Relaxed crystal structures

AlAsO4 (Cmmm), relaxed in r2SCAN+rVV10:
{"group": "Cmmm", "cell": {"a": 5.982, "b": 6.312, "c": 2.826}, "sites": [["Al", "2a", 0, 0, 0], ["As", "2c", 0.5, 0, 0.5], ["O", "4h", 0.2005, 0, 0.5], ["O", "4i", 0, 0.3094, 0]]}
